Relaxed structures from a DFT study of the Σ41 (540)[001] symmetric tilt grain boundary in diamond-cubic Si

They can include metastable forms and reference structures, such as a clean host or a free molecule. Learned potentials proposed many of the starting structures, and made any amorphous part.

One form of the boundary (Si144), relaxed in r2SCAN:
144
Lattice="5.4442 0 0 2.7221 17.4301 0 0 0 30.5692" pbc="T T T"
Si 2.151 12.721 0.214
Si 3.485 14.651 0.364
Si 0.757 1.081 0.538
Si 7.571 16.581 0.456
Si 4.845 3.004 0.627
Si 0.769 4.924 0.783
Si 4.852 6.837 1.013
Si 6.223 8.715 1.447
Si 4.852 10.593 1.881
Si 6.213 12.506 2.11
Si 4.845 14.426 2.266
Si 2.127 0.849 2.437
Si 6.201 16.349 2.355
Si 3.485 2.779 2.529
Si 2.151 4.709 2.679
Si 3.492 6.644 2.924
Si 2.137 8.533 3.386
Si 3.508 10.401 3.833
Si 2.112 12.296 4.052
Si 3.483 14.206 4.189
Si 0.734 0.615 4.319
Si 7.544 16.121 4.273
Si 4.863 2.557 4.411
Si 0.779 4.485 4.551
Si 4.927 6.429 4.757
Si 6.227 8.337 5.326
Si 4.841 10.203 5.832
Si 6.228 12.096 6.031
Si 2.076 0.421 6.22
Si 3.441 2.331 6.249
Si 4.803 13.997 6.15
Si 6.163 15.932 6.187
Si 2.175 4.289 6.399
Si 3.551 6.225 6.576
Si 2.263 8.108 7.175
Si 3.543 9.978 7.907
Si 0.704 0.236 8.122
Si 4.756 2.094 8.135
Si 2.063 11.878 8.072
Si 3.418 13.84 8.104
Si 7.495 15.769 8.123
Si 0.707 3.916 8.152
Si 4.971 5.863 8.349
Si 1.361 7.184 9.089
Si 3.195 5.863 9.829
Si 3.411 2.094 10.043
Si 2.015 3.916 10.026
Si 2.019 0.236 10.056
Si 6.103 11.878 10.107
Si 4.749 13.84 10.074
Si 6.115 15.769 10.055
Si 4.624 9.978 10.271
Si 5.904 8.108 11.003
Si 4.615 6.225 11.602
Si 5.991 4.289 11.779
Si 4.725 2.331 11.929
Si 0.646 0.421 11.958
Si 3.363 13.997 12.028
Si 7.447 15.932 11.991
Si 1.938 12.096 12.147
Si 3.325 10.203 12.347
Si 1.939 8.337 12.852
Si 3.239 6.429 13.421
Si 1.943 4.485 13.627
Si 3.304 2.557 13.767
Si 1.988 0.615 13.86
Si 6.067 16.121 13.906
Si 4.683 14.206 13.99
Si 6.055 12.296 14.126
Si 4.658 10.401 14.345
Si 6.03 8.533 14.793
Si 4.675 6.644 15.254
Si 6.015 4.709 15.499
Si 4.681 2.779 15.649
Si 0.595 0.849 15.741
Si 7.41 16.349 15.823
Si 3.321 14.426 15.912
Si 1.953 12.506 16.068
Si 3.314 10.593 16.297
Si 1.944 8.715 16.731
Si 3.314 6.837 17.166
Si 1.953 4.924 17.395
Si 1.965 1.081 17.64
Si 3.321 3.004 17.551
Si 6.04 16.581 17.722
Si 4.681 14.651 17.814
Si 6.015 12.721 17.964
Si 4.675 10.786 18.209
Si 6.03 8.897 18.67
Si 4.658 7.029 19.117
Si 6.055 5.134 19.337
Si 4.683 3.224 19.473
Si 0.622 1.309 19.557
Si 7.432 16.815 19.603
Si 3.304 14.873 19.696
Si 7.388 12.945 19.835
Si 3.239 11.001 20.042
Si 1.939 9.093 20.611
Si 3.325 7.227 21.116
Si 1.938 5.334 21.316
Si 3.363 3.433 21.435
Si 2.003 1.498 21.471
Si 4.725 15.099 21.534
Si 6.09 17.009 21.505
Si 5.991 13.141 21.683
Si 4.615 11.205 21.861
Si 5.904 9.322 22.46
Si 4.624 7.452 23.191
Si 0.671 1.661 23.408
Si 4.749 3.59 23.389
Si 6.103 5.552 23.356
Si 7.459 13.514 23.437
Si 3.411 15.336 23.419
Si 7.463 17.194 23.407
Si 3.195 11.567 23.634
Si 6.805 10.246 24.374
Si 4.971 11.567 25.113
Si 2.051 1.661 25.339
Si 6.152 13.514 25.31
Si 4.756 15.336 25.328
Si 6.148 17.194 25.34
Si 3.418 3.59 25.359
Si 2.063 5.552 25.391
Si 3.543 7.452 25.556
Si 2.263 9.322 26.288
Si 3.551 11.205 26.887
Si 2.175 13.141 27.064
Si 3.441 15.099 27.213
Si 7.521 17.009 27.243
Si 0.719 1.498 27.276
Si 4.803 3.433 27.312
Si 6.228 5.334 27.431
Si 4.841 7.227 27.631
Si 6.227 9.093 28.137
Si 4.927 11.001 28.706
Si 6.223 12.945 28.912
Si 4.863 14.873 29.052
Si 6.179 16.815 29.144
Si 2.1 1.309 29.19
Si 3.483 3.224 29.274
Si 2.112 5.134 29.411
Si 3.508 7.029 29.63
Si 2.137 8.897 30.077
Si 3.492 10.786 30.539

One form of the boundary (Si140), relaxed in r2SCAN:
140
Lattice="5.4442 0 0 2.7221 17.4301 0 0 0 29.8011" pbc="T T T"
Si 2.119 12.46 0.177
Si 3.473 14.389 0.329
Si 7.592 16.341 0.459
Si 0.76 0.862 0.554
Si 4.885 2.813 0.679
Si 0.766 4.764 0.879
Si 4.842 6.658 1.245
Si 6.242 8.51 1.614
Si 4.822 10.368 1.883
Si 6.209 12.256 2.105
Si 4.826 14.171 2.231
Si 6.172 16.108 2.303
Si 2.154 0.639 2.406
Si 3.497 2.584 2.529
Si 2.206 4.539 2.703
Si 3.514 6.451 3.217
Si 2.106 8.302 3.678
Si 3.512 10.169 3.906
Si 2.078 12.054 4.073
Si 3.439 13.988 4.134
Si 0.711 0.411 4.216
Si 7.527 15.916 4.184
Si 4.907 2.384 4.359
Si 0.832 4.328 4.523
Si 4.976 6.211 5.094
Si 6.267 8.072 5.806
Si 4.776 9.951 5.985
Si 6.144 11.9 6.036
Si 2.04 0.175 6.082
Si 3.426 2.01 6.095
Si 4.775 13.828 6.064
Si 6.142 15.734 6.068
Si 2.253 3.963 6.293
Si 4.083 5.296 7.026
Si 5.913 3.963 7.759
Si 0.682 0.175 7.97
Si 4.741 2.01 7.957
Si 2.023 11.9 8.017
Si 3.391 13.828 7.989
Si 7.469 15.734 7.984
Si 3.39 9.951 8.067
Si 1.899 8.072 8.247
Si 3.19 6.211 8.958
Si 1.89 4.328 9.53
Si 3.26 2.384 9.694
Si 2.011 0.411 9.837
Si 4.727 13.988 9.918
Si 6.084 15.916 9.868
Si 6.089 12.054 9.98
Si 4.654 10.169 10.146
Si 6.06 8.302 10.375
Si 4.653 6.451 10.835
Si 5.96 4.539 11.349
Si 4.669 2.584 11.523
Si 0.568 0.639 11.647
Si 7.439 16.108 11.749
Si 3.341 14.171 11.822
Si 1.958 12.256 11.948
Si 3.345 10.368 12.17
Si 1.924 8.51 12.438
Si 3.324 6.658 12.808
Si 1.956 4.764 13.174
Si 3.281 2.813 13.374
Si 1.962 0.862 13.499
Si 6.019 16.341 13.594
Si 4.693 14.389 13.724
Si 6.048 12.46 13.875
Si 4.659 10.574 14.167
Si 6.061 8.715 14.477
Si 4.659 6.856 14.786
Si 6.048 4.97 15.078
Si 4.693 3.041 15.229
Si 0.574 1.089 15.359
Si 7.406 16.568 15.455
Si 3.281 14.617 15.58
Si 7.4 12.666 15.779
Si 3.324 10.772 16.145
Si 1.924 8.92 16.515
Si 3.345 7.062 16.784
Si 1.958 5.174 17.005
Si 3.341 3.26 17.131
Si 1.994 1.322 17.204
Si 6.012 16.792 17.306
Si 4.669 14.846 17.43
Si 5.96 12.891 17.604
Si 4.653 10.979 18.118
Si 6.06 9.128 18.579
Si 4.654 7.262 18.807
Si 4.727 3.442 19.035
Si 6.089 5.376 18.973
Si 0.64 1.514 19.085
Si 7.455 17.019 19.116
Si 3.26 15.047 19.259
Si 7.335 13.102 19.423
Si 3.19 11.219 19.995
Si 1.899 9.358 20.706
Si 2.023 5.53 20.936
Si 3.39 7.479 20.886
Si 2.024 1.696 20.969
Si 3.391 3.602 20.964
Si 4.741 15.42 20.996
Si 6.126 17.255 20.983
Si 5.913 13.467 21.194
Si 4.083 12.134 21.927
Si 2.253 13.467 22.66
Si 0.698 1.696 22.885
Si 4.775 3.602 22.889
Si 6.144 5.53 22.917
Si 3.426 15.42 22.858
Si 7.484 17.255 22.871
Si 4.776 7.479 22.968
Si 6.267 9.358 23.147
Si 4.976 11.219 23.859
Si 6.276 13.102 24.43
Si 4.907 15.047 24.594
Si 6.156 17.019 24.737
Si 2.083 1.514 24.769
Si 3.439 3.442 24.819
Si 2.078 5.376 24.881
Si 3.512 7.262 25.047
Si 2.106 9.128 25.275
Si 3.514 10.979 25.736
Si 2.206 12.891 26.25
Si 3.497 14.846 26.424
Si 7.599 16.792 26.547
Si 0.728 1.322 26.65
Si 4.826 3.26 26.723
Si 6.209 5.174 26.849
Si 4.822 7.062 27.07
Si 6.242 8.92 27.339
Si 4.842 10.772 27.708
Si 6.211 12.666 28.074
Si 4.885 14.617 28.274
Si 6.205 16.568 28.399
Si 2.148 1.089 28.494
Si 3.473 3.041 28.624
Si 2.119 4.97 28.776
Si 3.508 6.856 29.068
Si 2.105 8.715 29.377
Si 3.508 10.574 29.687

One form of the boundary (Si144), relaxed in r2SCAN:
144
Lattice="5.4442 0 0 2.7221 17.4301 0 0 0 30.9596" pbc="T T T"
Si 2.004 12.26 0.026
Si 3.412 14.132 0.291
Si 7.44 16.037 0.404
Si 0.585 0.559 0.508
Si 4.617 2.471 0.593
Si 5.923 4.409 0.717
Si 4.615 6.351 1.046
Si 6.072 8.22 1.148
Si 4.787 10.13 1.447
Si 6.2 11.968 2.031
Si 4.778 13.896 2.281
Si 1.992 0.345 2.4
Si 6.11 15.853 2.357
Si 3.248 2.328 2.506
Si 1.782 4.224 2.593
Si 3.092 6.116 2.9
Si 1.839 8.106 3.144
Si 3.608 9.713 3.379
Si 2.302 11.627 3.951
Si 0.655 0.218 4.321
Si 4.718 2.122 4.328
Si 3.441 13.731 4.295
Si 7.475 15.693 4.315
Si 5.869 4.144 4.502
Si 5.496 8.837 4.636
Si 3.94 5.566 5.008
Si 6.748 10.44 5.76
Si 2.22 4.173 5.996
Si 2.03 0.267 6.243
Si 3.389 2.168 6.21
Si 4.378 7.536 6.199
Si 6.131 15.775 6.288
Si 4.695 13.873 6.39
Si 2.786 9.105 7.17
Si 5.652 11.862 7.227
Si 0.881 4.401 7.897
Si 4.867 2.498 8.015
Si 5.378 6.539 8.037
Si 0.711 0.537 8.162
Si 7.457 16.095 8.252
Si 3.384 14.218 8.358
Si 3.893 10.754 8.476
Si 2.068 12.301 8.66
Si 1.725 7.86 8.913
Si 3.509 6.394 9.497
Si 2.204 4.467 9.807
Si 3.534 2.572 9.96
Si 2.103 0.703 10.075
Si 6.164 16.216 10.212
Si 4.8 14.3 10.302
Si 6.214 12.415 10.6
Si 4.84 10.492 10.674
Si 6.19 8.573 10.958
Si 4.821 6.686 11.397
Si 0.754 4.768 11.648
Si 4.856 2.84 11.882
Si 0.775 0.934 12.013
Si 7.562 16.455 12.119
Si 3.49 14.537 12.261
Si 2.127 12.629 12.479
Si 3.475 10.703 12.618
Si 2.119 8.787 12.87
Si 3.443 6.868 13.259
Si 2.089 4.961 13.579
Si 3.466 3.063 13.791
Si 2.106 1.149 13.954
Si 6.231 16.676 14.058
Si 4.89 14.752 14.162
Si 6.229 12.812 14.373
Si 4.84 10.91 14.55
Si 6.167 9.001 14.755
Si 4.831 7.073 15.118
Si 6.162 5.17 15.505
Si 4.755 3.298 15.771
Si 0.726 1.393 15.884
Si 7.582 16.871 15.988
Si 3.55 14.959 16.073
Si 2.243 13.021 16.196
Si 3.551 11.079 16.525
Si 2.094 9.211 16.627
Si 3.38 7.3 16.927
Si 1.967 5.463 17.511
Si 2.056 1.577 17.837
Si 3.388 3.534 17.761
Si 6.175 17.085 17.88
Si 4.919 15.102 17.986
Si 6.385 13.206 18.073
Si 5.075 11.314 18.379
Si 6.328 9.324 18.623
Si 4.558 7.718 18.859
Si 5.864 5.803 19.431
Si 0.692 1.737 19.795
Si 4.726 3.699 19.775
Si 3.448 15.308 19.808
Si 7.511 17.212 19.801
Si 2.298 13.286 19.981
Si 2.671 8.593 20.116
Si 4.227 11.864 20.488
Si 1.418 6.99 21.24
Si 5.946 13.257 21.475
Si 3.789 9.894 21.679
Si 4.777 15.262 21.69
Si 6.137 17.163 21.723
Si 2.035 1.655 21.768
Si 3.471 3.557 21.87
Si 2.515 5.569 22.707
Si 5.38 8.326 22.65
Si 7.285 13.029 23.376
Si 2.788 10.891 23.517
Si 3.299 14.932 23.495
Si 7.455 16.893 23.642
Si 0.709 1.335 23.732
Si 4.782 3.212 23.838
Si 4.274 6.676 23.956
Si 6.098 5.129 24.14
Si 6.441 9.57 24.393
Si 4.657 11.036 24.977
Si 5.962 12.963 25.287
Si 4.632 14.858 25.44
Si 6.064 16.727 25.555
Si 2.002 1.214 25.691
Si 3.366 3.13 25.782
Si 1.952 5.015 26.08
Si 3.326 6.938 26.154
Si 1.977 8.858 26.438
Si 3.345 10.744 26.877
Si 7.412 12.662 27.128
Si 3.311 14.59 27.362
Si 7.391 16.496 27.493
Si 0.604 0.975 27.598
Si 4.676 2.894 27.741
Si 6.039 4.801 27.959
Si 4.692 6.727 28.098
Si 6.047 8.643 28.349
Si 4.723 10.562 28.738
Si 6.077 12.469 29.058
Si 4.7 14.367 29.271
Si 6.06 16.281 29.434
Si 1.935 0.754 29.538
Si 3.276 2.678 29.641
Si 1.938 4.618 29.853
Si 3.326 6.52 30.03
Si 1.999 8.429 30.235
Si 3.335 10.357 30.598

The cleaved cell (Si144), relaxed in r2SCAN:
144
Lattice="5.4442 0 0 2.7221 17.4301 0 0 0 43.5692" pbc="T T F"
Si 4.606 2.188 6.817
Si 5.363 6.361 7.059
Si 7.319 15.664 7.303
Si 5.839 4.149 7.467
Si 7.192 11.718 7.559
Si 0.242 0.315 7.71
Si 2.908 13.727 8.117
Si 1.736 7.591 8.335
Si 2.751 9.772 8.389
Si 3.541 6.058 8.604
Si 2.238 4.089 8.831
Si 3.5 2.112 8.952
Si 2.028 0.284 9.181
Si 6.041 15.747 9.28
Si 4.753 13.784 9.487
Si 5.994 11.774 9.625
Si 4.584 9.867 9.904
Si 6.017 8.03 10.342
Si 4.709 6.13 10.625
Si 0.714 4.265 10.718
Si 4.769 2.359 10.915
Si 0.645 0.436 11.111
Si 7.409 15.956 11.205
Si 3.279 13.989 11.364
Si 1.908 12.051 11.567
Si 3.302 10.173 11.881
Si 1.97 8.269 12.208
Si 3.332 6.359 12.506
Si 1.985 4.454 12.696
Si 3.38 2.562 12.834
Si 2.013 0.644 13.014
Si 6.06 16.135 13.137
Si 4.674 14.217 13.289
Si 6.035 12.297 13.504
Si 4.699 10.374 13.767
Si 6.05 8.466 14.114
Si 4.692 6.571 14.42
Si 6.07 4.67 14.616
Si 4.703 2.768 14.779
Si 0.627 0.855 14.917
Si 7.421 16.363 15.051
Si 3.319 14.438 15.2
Si 1.972 12.509 15.399
Si 3.313 10.574 15.648
Si 1.969 8.668 16.026
Si 3.345 6.78 16.36
Si 1.969 4.885 16.562
Si 3.356 2.985 16.716
Si 1.982 1.079 16.84
Si 6.062 16.589 16.96
Si 4.704 14.659 17.084
Si 6.02 12.717 17.268
Si 4.698 10.768 17.52
Si 6.047 8.861 17.945
Si 4.678 6.984 18.332
Si 6.083 5.098 18.531
Si 4.698 3.203 18.67
Si 0.649 1.302 18.774
Si 7.452 16.816 18.847
Si 3.32 14.874 18.959
Si 7.41 12.941 19.118
Si 3.246 10.984 19.326
Si 1.958 9.061 19.875
Si 3.348 7.19 20.344
Si 1.957 5.302 20.532
Si 2.02 1.487 20.704
Si 3.389 3.411 20.653
Si 4.746 15.097 20.793
Si 6.112 17.005 20.754
Si 6.005 13.136 20.954
Si 4.638 11.191 21.124
Si 5.917 9.296 21.712
Si 4.644 7.417 22.43
Si 4.765 3.569 22.625
Si 6.128 5.522 22.589
Si 0.695 1.65 22.654
Si 7.48 13.517 22.697
Si 3.432 15.338 22.677
Si 7.48 17.19 22.664
Si 3.211 11.568 22.88
Si 6.826 10.237 23.609
Si 4.996 11.567 24.343
Si 2.068 1.649 24.599
Si 3.442 3.568 24.612
Si 2.079 5.521 24.641
Si 6.168 13.513 24.566
Si 4.774 15.336 24.587
Si 6.17 17.189 24.606
Si 3.562 7.416 24.795
Si 2.289 9.298 25.506
Si 3.567 11.193 26.1
Si 2.199 13.136 26.311
Si 3.458 15.097 26.472
Si 7.54 17.005 26.518
Si 0.747 1.486 26.552
Si 4.818 3.408 26.583
Si 6.251 5.299 26.698
Si 4.861 7.19 26.878
Si 6.246 9.064 27.335
Si 4.959 10.987 27.896
Si 6.229 12.944 28.145
Si 4.876 14.879 28.314
Si 6.198 16.813 28.429
Si 2.114 1.297 28.486
Si 3.516 3.201 28.569
Si 2.131 5.099 28.693
Si 3.531 6.982 28.887
Si 2.159 8.863 29.256
Si 3.497 10.77 29.69
Si 2.182 12.721 29.995
Si 3.492 14.661 30.196
Si 7.566 16.584 30.335
Si 0.784 1.07 30.429
Si 4.888 2.996 30.502
Si 0.833 4.897 30.678
Si 4.877 6.775 30.846
Si 6.231 8.663 31.157
Si 4.885 10.576 31.552
Si 6.195 12.507 31.852
Si 4.811 14.408 32.124
Si 6.174 16.353 32.262
Si 2.128 0.885 32.368
Si 3.537 2.788 32.423
Si 2.206 4.697 32.621
Si 3.611 6.588 32.839
Si 2.166 8.446 33.034
Si 3.478 10.343 33.392
Si 2.06 12.202 33.815
Si 3.439 14.145 34.054
Si 7.641 16.153 34.141
Si 0.764 0.685 34.303
Si 4.9 2.634 34.366
Si 0.945 4.44 34.595
Si 5.117 6.401 34.744
Si 6.448 8.346 35.058
Si 5.667 12.091 35.312
Si 4.662 9.898 35.381
Si 5.797 16.089 35.513
Si 3.123 2.658 35.856
Si 3.283 6.454 36.133
Si 4.667 14.071 36.092
Si 2.017 0.599 36.296
Si 2.827 8.65 36.623
Si 2.02 4.511 36.752

The cleaved cell (Si144), relaxed in r2SCAN:
144
Lattice="5.4442 0 0 2.7221 17.4301 0 0 0 43.5692" pbc="T T F"
Si 3.569 2.17 6.927
Si 2.625 8.538 6.865
Si 3.077 6.324 7.38
Si 6.115 15.715 7.36
Si 2.352 4.093 7.534
Si 5.868 11.684 7.747
Si 2.355 0.326 7.835
Si 4.475 9.689 8.153
Si 4.997 13.792 8.187
Si 6.256 8.113 8.475
Si 4.888 6.209 8.83
Si 4.619 2.362 9.09
Si 6.059 4.214 9.056
Si 0.545 0.447 9.27
Si 7.351 15.95 9.36
Si 3.139 13.95 9.544
Si 7.265 11.976 9.693
Si 3.287 10.137 10.13
Si 1.959 8.26 10.508
Si 3.381 6.396 10.708
Si 2.016 4.477 10.946
Si 3.334 2.544 11.064
Si 1.941 0.643 11.202
Si 6.001 16.132 11.292
Si 4.63 14.186 11.436
Si 6.013 12.274 11.679
Si 4.666 10.375 12.004
Si 6.011 8.465 12.372
Si 4.675 6.566 12.67
Si 6.063 4.679 12.853
Si 4.691 2.766 12.987
Si 0.578 0.837 13.124
Si 7.367 16.345 13.22
Si 3.289 14.427 13.376
Si 7.385 12.498 13.587
Si 3.284 10.573 13.879
Si 1.942 8.668 14.266
Si 3.309 6.774 14.593
Si 1.946 4.877 14.801
Si 3.336 2.98 14.924
Si 1.96 1.068 15.031
Si 6.033 16.573 15.15
Si 4.666 14.651 15.27
Si 5.99 12.716 15.461
Si 4.672 10.768 15.745
Si 6.017 8.86 16.176
Si 4.652 6.979 16.557
Si 6.051 5.09 16.759
Si 4.671 3.191 16.882
Si 0.625 1.292 16.97
Si 7.422 16.807 17.037
Si 3.29 14.866 17.153
Si 7.379 12.936 17.317
Si 3.216 10.982 17.547
Si 1.93 9.058 18.101
Si 3.318 7.185 18.565
Si 1.929 5.294 18.753
Si 1.991 1.477 18.904
Si 3.36 3.401 18.863
Si 6.085 16.997 18.947
Si 4.718 15.089 18.989
Si 5.974 13.127 19.154
Si 4.606 11.185 19.347
Si 5.889 9.292 19.936
Si 4.615 7.411 20.648
Si 4.736 3.561 20.835
Si 6.098 5.515 20.806
Si 0.666 1.641 20.854
Si 7.451 13.506 20.896
Si 3.403 15.328 20.875
Si 7.451 17.181 20.858
Si 3.18 11.559 21.106
Si 6.794 10.23 21.836
Si 4.966 11.559 22.57
Si 2.038 1.643 22.798
Si 3.413 3.562 22.821
Si 6.141 13.508 22.766
Si 4.745 15.328 22.785
Si 6.14 17.182 22.797
Si 2.051 5.515 22.854
Si 3.532 7.413 23.012
Si 2.258 9.292 23.734
Si 3.539 11.184 24.328
Si 2.172 13.127 24.509
Si 0.713 1.479 24.747
Si 3.43 15.089 24.671
Si 7.51 16.997 24.705
Si 4.789 3.404 24.793
Si 6.221 5.296 24.909
Si 4.83 7.185 25.092
Si 6.214 9.058 25.568
Si 4.925 10.98 26.131
Si 6.209 12.933 26.345
Si 4.86 14.867 26.506
Si 6.175 16.809 26.616
Si 2.084 1.292 26.676
Si 3.479 3.193 26.775
Si 2.098 5.094 26.905
Si 3.5 6.98 27.099
Si 2.128 8.856 27.494
Si 3.464 10.765 27.934
Si 2.145 12.716 28.204
Si 3.474 14.65 28.383
Si 7.565 16.577 28.502
Si 0.76 1.073 28.617
Si 4.829 2.98 28.721
Si 0.766 4.877 28.869
Si 4.834 6.774 29.064
Si 6.201 8.661 29.407
Si 4.853 10.565 29.804
Si 6.181 12.498 30.071
Si 4.829 14.428 30.287
Si 6.21 16.348 30.419
Si 2.156 0.857 30.516
Si 3.521 2.776 30.679
Si 2.121 4.662 30.8
Si 3.476 6.561 30.988
Si 2.117 8.467 31.317
Si 3.448 10.367 31.679
Si 2.059 12.251 32
Si 3.425 14.194 32.204
Si 7.558 16.166 32.347
Si 0.792 0.647 32.423
Si 4.911 2.57 32.599
Si 0.858 4.474 32.785
Si 4.847 6.332 32.878
Si 6.159 8.224 33.178
Si 4.736 10.062 33.65
Si 6.145 11.971 33.938
Si 4.907 13.987 34.075
Si 6.187 15.959 34.27
Si 2.175 0.497 34.353
Si 3.645 2.326 34.567
Si 2.376 4.297 34.676
Si 3.683 6.262 34.902
Si 1.878 7.791 35.182
Si 2.901 9.97 35.157
Si 3.057 13.932 35.436
Si 0.388 0.53 35.823
Si 5.979 4.358 36.046
Si 1.909 11.917 35.997
Si 7.472 15.879 36.24
Si 5.502 6.57 36.452
Si 4.743 2.405 36.704
